Relaxed structures from a DFT study of the step O-H* + HfCl4 → O-HfCl3* + HCl on Ge(100)-(2×1), with one OH and one H on each dimer, and every OH on the same side of the row

They can include metastable forms, forms that only their symmetry keeps from distorting, and reference structures, such as a clean host or a free molecule. Many lattices were held, and may come from another functional. Learned potentials proposed many of the starting structures, and made any amorphous part.

A slab (56 Ge, 24 H and 4 O atoms), relaxed in r2SCAN+rVV10 with the first 32 atoms held:
84
Lattice="11.3135 0 0 0 11.3135 0 0 0 21" pbc="T T F"
H 3.673 6.502 4.75
H 3.679 0.85 4.762
H 9.329 0.845 4.75
H 4.81 1.982 4.755
H 10.466 1.981 4.755
H 0.845 3.673 4.75
H 6.507 3.678 4.761
H 1.98 4.81 4.755
H 7.639 4.811 4.755
H 9.335 6.507 4.762
H 4.809 7.637 4.755
H 10.467 7.639 4.755
H 0.85 9.335 4.762
H 6.502 9.33 4.75
H 1.982 10.467 4.755
H 7.637 10.466 4.755
Ge 2.828 0 5.69
Ge 8.485 0 5.69
Ge 0 2.828 5.69
Ge 5.657 2.828 5.69
Ge 2.828 5.657 5.69
Ge 8.485 5.657 5.69
Ge 0 8.485 5.69
Ge 5.657 8.485 5.69
Ge 1.414 1.414 7.104
Ge 7.071 1.414 7.104
Ge 4.243 4.243 7.104
Ge 9.899 4.243 7.104
Ge 1.414 7.071 7.104
Ge 7.071 7.071 7.104
Ge 4.243 9.899 7.104
Ge 9.899 9.899 7.104
Ge 11.291 0.023 8.516
Ge 2.807 2.85 8.517
Ge 8.506 2.81 8.516
Ge 0.02 5.636 8.515
Ge 5.635 5.679 8.517
Ge 2.849 8.466 8.516
Ge 8.463 8.506 8.517
Ge 5.676 11.292 8.515
Ge 4.243 1.415 9.853
Ge 7.075 4.247 9.853
Ge 9.899 7.071 9.852
Ge 1.418 9.904 9.853
Ge 9.897 1.415 10.011
Ge 1.412 4.241 10.01
Ge 4.241 7.072 10.012
Ge 7.067 9.897 10.011
Ge 5.669 2.821 11.221
Ge 8.493 5.655 11.233
Ge 0.013 8.476 11.221
Ge 2.836 11.311 11.232
Ge 8.48 0 11.468
Ge 11.309 2.83 11.473
Ge 2.824 5.658 11.469
Ge 5.653 8.485 11.477
Ge 1.481 1.343 12.779
Ge 7 1.482 12.787
Ge 4.318 4.17 12.76
Ge 9.829 4.314 12.791
Ge 7.14 6.999 12.784
Ge 1.343 7.139 12.788
Ge 9.971 9.825 12.757
Ge 4.17 9.969 12.791
Ge 3.376 2.298 14.014
Ge 6.195 5.115 14.025
Ge 9.034 7.956 14.02
Ge 0.536 10.772 14.017
Ge 5.145 0.51 14.054
Ge 7.974 3.335 14.053
Ge 10.802 6.168 14.056
Ge 2.315 8.994 14.054
H 5.511 0.151 15.506
H 8.341 2.968 15.509
H 11.169 5.807 15.507
H 2.678 8.63 15.505
O 0.124 0.033 15.687
O 3.014 2.925 15.679
O 5.784 5.687 15.686
O 8.673 8.58 15.675
H 5.148 5.094 16.105
H 10.803 10.748 16.102
H 2.428 2.323 16.154
H 8.086 7.983 16.155

A slab (56 Ge, 24 H and 4 O atoms), relaxed in rev-vdW-DF2 with the first 32 atoms held:
84
Lattice="11.3135 0 0 0 11.3135 0 0 0 21" pbc="T T F"
H 3.673 6.502 4.75
H 3.679 0.85 4.762
H 9.329 0.845 4.75
H 4.81 1.982 4.755
H 10.466 1.981 4.755
H 0.845 3.673 4.75
H 6.507 3.678 4.761
H 1.98 4.81 4.755
H 7.639 4.811 4.755
H 9.335 6.507 4.762
H 4.809 7.637 4.755
H 10.467 7.639 4.755
H 0.85 9.335 4.762
H 6.502 9.33 4.75
H 1.982 10.467 4.755
H 7.637 10.466 4.755
Ge 2.828 0 5.69
Ge 8.485 0 5.69
Ge 0 2.828 5.69
Ge 5.657 2.828 5.69
Ge 2.828 5.657 5.69
Ge 8.485 5.657 5.69
Ge 0 8.485 5.69
Ge 5.657 8.485 5.69
Ge 1.414 1.414 7.104
Ge 7.071 1.414 7.104
Ge 4.243 4.243 7.104
Ge 9.899 4.243 7.104
Ge 1.414 7.071 7.104
Ge 7.071 7.071 7.104
Ge 4.243 9.899 7.104
Ge 9.899 9.899 7.104
Ge 11.293 0.02 8.558
Ge 2.808 2.849 8.556
Ge 8.505 2.81 8.554
Ge 0.017 5.637 8.555
Ge 5.637 5.677 8.558
Ge 2.849 8.467 8.555
Ge 8.464 8.505 8.556
Ge 5.674 11.294 8.556
Ge 4.243 1.416 9.937
Ge 7.077 4.246 9.937
Ge 9.899 7.072 9.937
Ge 1.42 9.903 9.937
Ge 9.897 1.414 10.082
Ge 1.411 4.241 10.08
Ge 4.241 7.071 10.082
Ge 7.066 9.896 10.081
Ge 5.676 2.816 11.346
Ge 0.018 8.473 11.345
Ge 8.492 5.654 11.359
Ge 2.837 11.312 11.358
Ge 8.478 -0.001 11.572
Ge 11.308 2.832 11.577
Ge 2.821 5.658 11.573
Ge 5.652 8.485 11.581
Ge 1.474 1.352 12.931
Ge 7.007 1.471 12.944
Ge 4.316 4.178 12.904
Ge 9.837 4.309 12.946
Ge 7.133 7.006 12.938
Ge 1.351 7.131 12.946
Ge 9.965 9.826 12.906
Ge 4.176 9.962 12.946
Ge 5.159 0.493 14.248
Ge 3.378 2.304 14.203
Ge 6.184 5.125 14.212
Ge 10.812 6.158 14.247
Ge 9.03 7.96 14.205
Ge 2.33 8.979 14.249
Ge 0.532 10.774 14.208
Ge 7.982 3.327 14.252
H 5.546 0.116 15.706
H 8.368 2.942 15.721
H 11.195 5.78 15.706
H 2.714 8.596 15.706
O 0.1 0.071 15.892
O 3.003 2.974 15.88
O 5.747 5.723 15.876
O 8.659 8.621 15.864
H 5.097 5.129 16.297
H 10.762 10.789 16.309
H 2.4 2.378 16.364
H 8.061 8.029 16.356

A slab (56 Ge, 24 H and 4 O atoms), relaxed in PBEsol with the first 32 atoms held:
84
Lattice="11.3135 0 0 0 11.3135 0 0 0 21" pbc="T T F"
H 3.673 6.502 4.75
H 3.679 0.85 4.762
H 9.329 0.845 4.75
H 4.81 1.982 4.755
H 10.466 1.981 4.755
H 0.845 3.673 4.75
H 6.507 3.678 4.761
H 1.98 4.81 4.755
H 7.639 4.811 4.755
H 9.335 6.507 4.762
H 4.809 7.637 4.755
H 10.467 7.639 4.755
H 0.85 9.335 4.762
H 6.502 9.33 4.75
H 1.982 10.467 4.755
H 7.637 10.466 4.755
Ge 2.828 0 5.69
Ge 8.485 0 5.69
Ge 0 2.828 5.69
Ge 5.657 2.828 5.69
Ge 2.828 5.657 5.69
Ge 8.485 5.657 5.69
Ge 0 8.485 5.69
Ge 5.657 8.485 5.69
Ge 1.414 1.414 7.104
Ge 7.071 1.414 7.104
Ge 4.243 4.243 7.104
Ge 9.899 4.243 7.104
Ge 1.414 7.071 7.104
Ge 7.071 7.071 7.104
Ge 4.243 9.899 7.104
Ge 9.899 9.899 7.104
Ge 11.291 0.023 8.526
Ge 8.506 2.809 8.526
Ge 2.806 2.851 8.527
Ge 0.019 5.636 8.525
Ge 5.634 5.68 8.526
Ge 2.849 8.466 8.526
Ge 8.462 8.508 8.527
Ge 5.676 11.293 8.526
Ge 4.242 1.417 9.874
Ge 7.074 4.248 9.875
Ge 9.898 7.073 9.874
Ge 1.417 9.905 9.875
Ge 9.898 1.416 10.029
Ge 1.411 4.242 10.029
Ge 4.241 7.072 10.029
Ge 7.068 9.898 10.03
Ge 2.836 -0.001 11.267
Ge 5.672 2.819 11.256
Ge 8.492 5.655 11.267
Ge 0.014 8.476 11.256
Ge 8.481 0.001 11.495
Ge 11.309 2.831 11.501
Ge 2.824 5.659 11.495
Ge 5.653 8.485 11.503
Ge 1.483 1.35 12.823
Ge 7.002 1.479 12.827
Ge 4.321 4.177 12.797
Ge 9.831 4.314 12.829
Ge 7.141 7.004 12.825
Ge 1.346 7.138 12.828
Ge 9.972 9.828 12.799
Ge 4.172 9.968 12.829
Ge 5.148 0.506 14.096
Ge 3.386 2.299 14.063
Ge 7.971 3.339 14.099
Ge 6.196 5.119 14.071
Ge 10.802 6.169 14.095
Ge 9.039 7.955 14.065
Ge 2.318 8.992 14.096
Ge 0.542 10.771 14.068
H 5.517 0.145 15.555
H 8.342 2.969 15.568
H 11.17 5.807 15.554
H 2.686 8.625 15.554
O 3.028 2.926 15.745
O 5.782 5.678 15.738
O 8.681 8.569 15.727
O 0.131 0.025 15.756
H 5.138 5.069 16.147
H 2.435 2.308 16.213
H 8.086 7.959 16.202
H 10.797 10.727 16.156

A slab (3 Cl, 56 Ge, 23 H, 1 Hf and 4 O atoms), relaxed in r2SCAN+rVV10 with the first 32 atoms held:
87
Lattice="11.3135 0 0 0 11.3135 0 0 0 24" pbc="T T F"
H 3.678 0.85 4.762
H 9.329 0.845 4.75
H 4.81 1.982 4.755
H 10.466 1.981 4.755
H 0.845 3.673 4.75
H 6.507 3.678 4.761
H 1.98 4.81 4.755
H 7.639 4.81 4.755
H 3.673 6.502 4.75
H 9.335 6.507 4.762
H 4.809 7.638 4.755
H 10.467 7.639 4.755
H 0.85 9.335 4.762
H 6.502 9.33 4.75
H 1.982 10.467 4.755
H 7.637 10.466 4.755
Ge 2.828 0 5.69
Ge 8.485 0 5.69
Ge 0 2.828 5.69
Ge 5.657 2.828 5.69
Ge 2.828 5.657 5.69
Ge 8.485 5.657 5.69
Ge 0 8.485 5.69
Ge 5.657 8.485 5.69
Ge 1.414 1.414 7.104
Ge 7.071 1.414 7.104
Ge 4.243 4.243 7.104
Ge 9.899 4.243 7.104
Ge 1.414 7.071 7.104
Ge 7.071 7.071 7.104
Ge 4.243 9.899 7.104
Ge 9.899 9.899 7.104
Ge 11.292 0.018 8.513
Ge 8.499 2.803 8.516
Ge 2.809 2.852 8.513
Ge 0.025 5.644 8.516
Ge 5.636 5.678 8.516
Ge 2.845 8.459 8.518
Ge 8.462 8.506 8.515
Ge 5.681 11.297 8.517
Ge 4.249 1.426 9.851
Ge 7.064 4.237 9.856
Ge 9.907 7.085 9.853
Ge 1.409 9.894 9.852
Ge 9.889 1.4 10.004
Ge 1.426 4.253 10.006
Ge 4.248 7.071 10.013
Ge 7.062 9.888 10.01
Ge 8.51 5.637 11.203
Ge 2.864 11.284 11.196
Ge 5.642 2.845 11.257
Ge 11.3 8.503 11.254
Ge 0.006 2.822 11.429
Ge 2.836 5.669 11.486
Ge 5.648 8.485 11.485
Ge 8.469 11.298 11.473
Ge 1.504 1.339 12.684
Ge 7.178 7.001 12.744
Ge 6.974 1.457 12.772
Ge 9.861 4.298 12.754
Ge 1.348 7.156 12.78
Ge 9.953 9.853 12.838
Ge 4.165 9.966 12.81
Ge 4.282 4.176 12.854
Ge 3.324 2.254 14.039
Ge 8.031 3.273 14.005
Ge 6.293 5.075 13.961
Ge 10.856 6.118 14.044
Ge 9.083 7.879 14.026
Ge 0.573 10.831 13.996
Ge 5.131 0.507 14.074
Ge 2.287 9.013 14.06
Cl 5.417 8.269 15.439
H 5.512 0.162 15.52
H 8.349 2.964 15.485
H 11.2 5.76 15.496
H 2.568 8.674 15.529
O 0.339 0.285 15.629
O 2.767 2.707 15.692
O 8.59 8.108 15.746
O 6.221 5.515 15.823
H 2.065 2.102 15.971
H 6.578 4.753 16.31
H 0.003 10.979 16.287
Hf 7.196 7.273 16.741
Cl 8.45 5.445 17.685
Cl 6.83 8.48 18.698

A slab (3 Cl, 56 Ge, 23 H, 1 Hf and 4 O atoms), relaxed in rev-vdW-DF2 with the first 32 atoms held:
87
Lattice="11.3135 0 0 0 11.3135 0 0 0 24" pbc="T T F"
H 3.678 0.85 4.762
H 9.329 0.845 4.75
H 4.81 1.982 4.755
H 10.466 1.981 4.755
H 0.845 3.673 4.75
H 6.507 3.678 4.761
H 1.98 4.81 4.755
H 7.639 4.81 4.755
H 3.673 6.502 4.75
H 9.335 6.507 4.762
H 4.809 7.638 4.755
H 10.467 7.639 4.755
H 0.85 9.335 4.762
H 6.502 9.33 4.75
H 1.982 10.467 4.755
H 7.637 10.466 4.755
Ge 2.828 0 5.69
Ge 8.485 0 5.69
Ge 0 2.828 5.69
Ge 5.657 2.828 5.69
Ge 2.828 5.657 5.69
Ge 8.485 5.657 5.69
Ge 0 8.485 5.69
Ge 5.657 8.485 5.69
Ge 1.414 1.414 7.104
Ge 7.071 1.414 7.104
Ge 4.243 4.243 7.104
Ge 9.899 4.243 7.104
Ge 1.414 7.071 7.104
Ge 7.071 7.071 7.104
Ge 4.243 9.899 7.104
Ge 9.899 9.899 7.104
Ge 11.293 0.017 8.555
Ge 8.493 2.805 8.557
Ge 2.811 2.851 8.553
Ge 0.024 5.649 8.557
Ge 5.64 5.675 8.559
Ge 2.844 8.458 8.558
Ge 8.462 8.505 8.555
Ge 5.681 11.301 8.558
Ge 4.254 1.432 9.937
Ge 7.058 4.233 9.949
Ge 9.909 7.09 9.94
Ge 1.407 9.889 9.935
Ge 9.883 1.399 10.074
Ge 1.432 4.259 10.075
Ge 4.252 7.072 10.087
Ge 7.055 9.883 10.081
Ge 8.513 5.635 11.326
Ge 2.881 11.268 11.31
Ge 5.625 2.86 11.403
Ge 11.29 8.518 11.39
Ge 0.005 2.828 11.519
Ge 2.84 5.674 11.598
Ge 5.645 8.484 11.601
Ge 8.458 11.297 11.576
Ge 1.511 1.347 12.794
Ge 6.965 1.444 12.926
Ge 9.876 4.291 12.903
Ge 7.178 7.003 12.9
Ge 1.353 7.161 12.934
Ge 4.266 4.197 13.048
Ge 9.93 9.87 13.011
Ge 4.171 9.96 12.982
Ge 3.297 2.25 14.241
Ge 8.054 3.248 14.192
Ge 6.309 5.075 14.163
Ge 10.876 6.102 14.232
Ge 9.089 7.868 14.213
Ge 0.574 10.862 14.172
Ge 5.137 0.502 14.282
Ge 2.284 9.012 14.26
Cl 5.405 8.235 15.536
H 5.544 0.137 15.732
H 8.393 2.93 15.688
H 11.226 5.727 15.694
H 2.561 8.661 15.741
O 0.373 0.401 15.805
O 2.648 2.658 15.897
O 8.588 8.099 15.948
O 6.272 5.53 16.048
H 1.925 2.028 16.11
H 0.059 11.117 16.509
H 6.65 4.775 16.552
Hf 7.158 7.341 16.967
Cl 8.317 5.564 18.115
Cl 6.715 8.718 18.807

A slab (3 Cl, 56 Ge, 23 H, 1 Hf and 4 O atoms), relaxed in PBEsol with the first 32 atoms held:
87
Lattice="11.3135 0 0 0 11.3135 0 0 0 24" pbc="T T F"
H 3.678 0.85 4.762
H 9.329 0.845 4.75
H 4.81 1.982 4.755
H 10.466 1.981 4.755
H 0.845 3.673 4.75
H 6.507 3.678 4.761
H 1.98 4.81 4.755
H 7.639 4.81 4.755
H 3.673 6.502 4.75
H 9.335 6.507 4.762
H 4.809 7.638 4.755
H 10.467 7.639 4.755
H 0.85 9.335 4.762
H 6.502 9.33 4.75
H 1.982 10.467 4.755
H 7.637 10.466 4.755
Ge 2.828 0 5.69
Ge 8.485 0 5.69
Ge 0 2.828 5.69
Ge 5.657 2.828 5.69
Ge 2.828 5.657 5.69
Ge 8.485 5.657 5.69
Ge 0 8.485 5.69
Ge 5.657 8.485 5.69
Ge 1.414 1.414 7.104
Ge 7.071 1.414 7.104
Ge 4.243 4.243 7.104
Ge 9.899 4.243 7.104
Ge 1.414 7.071 7.104
Ge 7.071 7.071 7.104
Ge 4.243 9.899 7.104
Ge 9.899 9.899 7.104
Ge 11.291 0.018 8.524
Ge 8.493 2.805 8.53
Ge 2.809 2.853 8.523
Ge 0.023 5.65 8.528
Ge 5.638 5.675 8.528
Ge 2.846 8.454 8.527
Ge 8.462 8.507 8.526
Ge 5.685 11.299 8.527
Ge 4.259 1.434 9.871
Ge 7.056 4.235 9.891
Ge 9.907 7.091 9.883
Ge 1.404 9.886 9.87
Ge 9.882 1.398 10.022
Ge 1.429 4.26 10.022
Ge 4.248 7.065 10.033
Ge 7.064 9.889 10.031
Ge 8.508 5.641 11.241
Ge 2.883 11.267 11.207
Ge 5.626 2.855 11.317
Ge 11.293 8.516 11.305
Ge 0.002 2.828 11.44
Ge 2.839 5.665 11.525
Ge 5.647 8.484 11.508
Ge 8.469 11.297 11.511
Ge 1.517 1.338 12.667
Ge 6.968 1.454 12.821
Ge 9.865 4.298 12.79
Ge 7.171 7.009 12.788
Ge 1.349 7.158 12.822
Ge 4.174 9.963 12.849
Ge 4.264 4.177 12.94
Ge 9.949 9.862 12.912
Ge 6.298 5.083 14.02
Ge 0.607 10.849 14.027
Ge 5.129 0.503 14.126
Ge 3.296 2.221 14.1
Ge 8.03 3.278 14.05
Ge 10.857 6.116 14.086
Ge 9.081 7.866 14.081
Ge 2.299 9.011 14.103
Cl 5.4 8.244 15.409
H 8.355 2.987 15.549
H 11.193 5.751 15.548
H 5.508 0.132 15.575
H 2.595 8.68 15.579
O 0.462 0.385 15.657
O 2.63 2.53 15.755
O 8.585 8.061 15.808
H 1.898 1.881 15.896
O 6.265 5.534 15.881
H 6.685 4.803 16.392
H 0.225 11.088 16.38
Hf 7.14 7.331 16.809
Cl 8.214 5.527 17.979
Cl 6.732 8.693 18.652
